Relaxed crystal structures

Ra3Ho4O9 (R-3c), no spin, relaxed in r2SCAN:
{"group": "R-3c", "cell": {"a": 6.145, "c": 50.475}, "sites": [["Ra", "6a", 0, 0, 0.25], ["Ra", "12c", 0, 0, 0.4602], ["Ho", "12c", 0, 0, 0.391], ["Ho", "12c", 0, 0, 0.3285], ["O", "36f", 0.6514, 0.7693, 0.3057], ["O", "18e", 0.5449, 0, 0.25]]}

Ba3Ho4O9 (R-3c), relaxed in r2SCAN:
{"group": "R-3c", "cell": {"a": 6.087, "c": 50.025}, "sites": [["Ba", "6a", 0, 0, 0.25], ["Ba", "12c", 0, 0, 0.4596], ["Ho", "12c", 0, 0, 0.391], ["Ho", "12c", 0, 0, 0.3282], ["O", "36f", 0.6497, 0.7493, 0.3059], ["O", "18e", 0.5658, 0, 0.25]]}

Ho2Yb7O10 (Cmcm), relaxed in r2SCAN:
{"group": "Cmcm", "cell": {"a": 3.327, "b": 11.123, "c": 28.081}, "sites": [["Yb", "8f", 0, 0.1368, 0.0263], ["Yb", "8f", 0, 0.4101, 0.0764], ["Yb", "8f", 0, 0.6833, 0.13], ["Ho", "8f", 0, 0.9482, 0.1836], ["Yb", "4c", 0, 0.1987, 0.25], ["O", "4b", 0, 0.5, 0], ["O", "8f", 0, 0.7735, 0.0513], ["O", "8f", 0, 0.0447, 0.1047], ["O", "8f", 0, 0.3244, 0.1534], ["O", "8f", 0, 0.5819, 0.1997], ["O", "4c", 0, 0.8445, 0.25]]}

HoCrO4 (I41/a), relaxed in r2SCAN:
{"group": "I4_1/a", "origin": 2, "cell": {"a": 4.977, "c": 11.157}, "sites": [["Ho", "4b", 0, 0.25, 0.625], ["Cr", "4a", 0, 0.25, 0.125], ["O", "16f", 0.258, 0.1059, 0.0473]]}

Ho2CrO6 (I41/acd), relaxed in r2SCAN:
{"group": "I4_1/acd", "origin": 2, "cell": {"a": 5.488, "c": 29.355}, "sites": [["Ho", "16d", 0, 0.25, 0.0379], ["Cr", "8a", 0, 0.25, 0.375], ["O", "16e", 0.2594, 0, 0.25], ["O", "32g", 0.1705, 0.4065, 0.411]]}

Ho2CrO6 (C2/c), relaxed in r2SCAN:
{"group": "I2/a", "cell": {"a": 5.296, "b": 11.047, "c": 15.355, "beta": 87.19}, "sites": [["Ho", "4e", 0.25, 0.1408, 0], ["Ho", "4e", 0.25, 0.6055, 0], ["Ho", "8f", 0.2853, 0.3818, 0.1644], ["Cr", "8f", 0.7256, 0.1279, 0.1623], ["O", "8f", 0.8658, 0.0527, 0.2388], ["O", "8f", 0.6256, 0.0356, 0.0864], ["O", "8f", 0.9487, 0.2158, 0.1172], ["O", "8f", 0.4856, 0.1956, 0.2172], ["O", "8f", 0.4584, 0.2756, 0.0598], ["O", "8f", 0.0066, 0.4766, 0.0944]]}

Ho2CrO6 (P21/m), no spin, relaxed in r2SCAN:
{"group": "P2_1/m", "cell": {"a": 5.441, "b": 5.611, "c": 7.811, "beta": 99.65}, "sites": [["Ho", "2e", 0.0194, 0.25, 0.1407], ["Ho", "2e", 0.4537, 0.25, 0.8582], ["Cr", "2e", 0.6662, 0.25, 0.4289], ["O", "2e", 0.3683, 0.25, 0.3608], ["O", "2e", 0.7175, 0.25, 0.641], ["O", "4f", 0.2099, 0.5189, 0.6573], ["O", "4f", 0.2519, 0.0012, 0.0125]]}

Ho2CrO6 (P21/m), relaxed in r2SCAN:
{"group": "P2_1/m", "cell": {"a": 5.441, "b": 5.611, "c": 7.811, "beta": 99.65}, "sites": [["Ho", "2e", 0.0193, 0.25, 0.1407], ["Ho", "2e", 0.4537, 0.25, 0.8582], ["Cr", "2e", 0.6661, 0.25, 0.4288], ["O", "2e", 0.3681, 0.25, 0.3609], ["O", "2e", 0.7175, 0.25, 0.6409], ["O", "4f", 0.21, 0.5189, 0.6574], ["O", "4f", 0.252, 0.0011, 0.0126]]}
